Relaxed structures: Zn0.5Cd0.5Se/Zn0.5625Cd0.3125Mg0.125S0.3125Se0.4375Te0.25 on InP(001)

Each layer is strained to the substrate's lattice, and an alloy is one quasirandom cell.

Bulk Zn0.5625Cd0.3125Mg0.125S0.3125Se0.4375Te0.25, strained in its (001) plane (5 Cd, 2 Mg, 5 S, 7 Se, 4 Te and 9 Zn atoms), relaxed in r2SCAN+rVV10:
32
Lattice="8.3226 0 0 0 8.3226 0 0 0 11.5968" pbc="T T T"
Zn 8.258 4.027 0.551
Zn 0.025 0.092 0.711
Zn 4.245 3.993 0.666
Mg 4.062 0.178 0.935
Se 6.298 4.008 2.038
Se 6.358 0.113 2.121
Te 2.039 4.12 2.081
S 1.9 0.082 2.174
Zn 6.443 2.075 3.54
Cd 6.316 6.206 3.537
Zn 1.851 1.996 3.565
Mg 1.956 6.411 3.657
Te 4.17 2.024 4.851
S 8.285 2.163 4.972
Se 4.123 6.321 5.018
S 0.003 6.164 5.127
Zn 8.245 4.127 6.335
Cd 0.009 0.055 6.459
Cd 4.309 4.2 6.554
Cd 4.138 0.005 6.748
Te 1.944 4.047 7.96
S 1.991 0.152 8.082
Se 6.448 4.122 8.075
Se 6.335 0.003 8.171
Zn 6.397 6.215 9.428
Zn 1.986 1.98 9.539
Zn 6.376 2.058 9.532
Cd 1.964 6.361 9.46
Se 4.179 2.058 10.776
S 0.012 2.013 10.884
Te 4.284 6.237 10.958
Se 8.216 6.266 11.044

A superlattice of the two layers (18 Cd, 4 Mg, 8 S, 34 Se, 6 Te and 26 Zn atoms), relaxed in r2SCAN:
96
Lattice="8.3226 0 0 0 8.3226 0 0 0 34.9972" pbc="T T T"
Cd 0.046 4.128 0.636
Zn 0.016 0.022 0.653
Cd 4.093 4.173 0.812
Cd 4.151 8.266 0.891
Se 6.418 0.085 2.197
Se 6.281 4.06 2.265
Se 1.905 8.314 2.275
Se 2.014 4.172 2.408
Zn 2.016 2.043 3.67
Zn 6.294 2.05 3.662
Zn 1.996 6.283 3.703
Cd 6.312 6.257 3.725
Se 4.155 1.963 4.933
Se 8.318 2.079 5.101
Se 4.034 6.349 5.071
Se 0.122 6.228 5.267
Zn 0.031 0.042 6.507
Zn 4.12 0.04 6.466
Zn 0.032 4.101 6.537
Cd 4.111 4.11 6.488
Se 6.23 0.009 7.766
Se 2.084 0.128 7.893
Se 6.342 4.157 7.91
Se 1.964 4.046 8.038
Zn 2.049 2.041 9.443
Cd 2.04 6.297 9.433
Cd 6.296 6.299 9.445
Cd 6.298 2.029 9.467
Se 4.049 2.081 10.849
Se 0.137 1.948 10.997
Se 4.165 6.237 10.981
Se 0.011 6.37 11.124
Cd 4.103 0.043 12.518
Cd 0.038 4.12 12.51
Cd 4.116 4.112 12.53
Zn 0.068 0.036 12.561
Se 6.343 0.146 13.924
Se 1.994 0.004 14.111
Se 6.244 4.058 14.074
Se 2.072 4.175 14.19
Cd 6.238 6.32 15.446
Zn 6.269 2.048 15.468
Zn 2.062 2.078 15.486
Zn 2.071 6.262 15.514
Se 4.167 2.067 16.808
Se 0.002 2.05 16.857
Se 0.086 6.29 16.95
Se 4.067 6.254 16.956
Zn 4.218 4.108 18.189
Zn 8.28 4.145 18.169
Zn 0.086 0.033 18.318
Mg 4.038 0.061 18.427
Se 6.34 0.085 19.634
Se 6.269 4.093 19.581
Te 2.06 4.14 19.691
S 1.941 0.061 19.784
Zn 6.429 2.092 21.028
Zn 1.879 1.992 21.143
Cd 6.291 6.246 21.155
Mg 1.948 6.405 21.272
Te 4.198 2.024 22.422
S 8.269 2.163 22.505
Se 4.106 6.329 22.638
S 8.313 6.18 22.725
Zn 8.243 4.119 23.896
Cd 0.003 0.084 24.055
Cd 4.304 4.188 24.142
Cd 4.133 0.026 24.346
Te 1.936 4.033 25.543
S 1.987 0.151 25.692
Se 6.45 4.121 25.653
Se 6.329 0.006 25.775
Zn 6.392 6.206 27.021
Zn 6.364 2.069 27.123
Cd 1.973 6.343 27.06
Zn 1.981 1.982 27.154
Se 4.179 2.084 28.393
S 8.32 2.023 28.488
Te 4.29 6.207 28.573
Se 8.213 6.253 28.64
Zn 8.245 4.027 29.774
Zn 0.012 0.088 29.892
Zn 4.245 3.986 29.94
Mg 4.098 0.178 30.099
S 1.929 0.065 31.301
Se 6.355 0.114 31.334
Se 6.317 3.993 31.31
Te 2.01 4.104 31.329
Zn 1.85 1.92 32.745
Zn 6.467 2.041 32.817
Cd 6.332 6.219 32.779
Mg 1.947 6.453 32.83
Te 4.141 2.024 34.07
S 0.025 1.946 34.228
Se 4.098 6.251 34.194
S 0.038 6.368 34.35
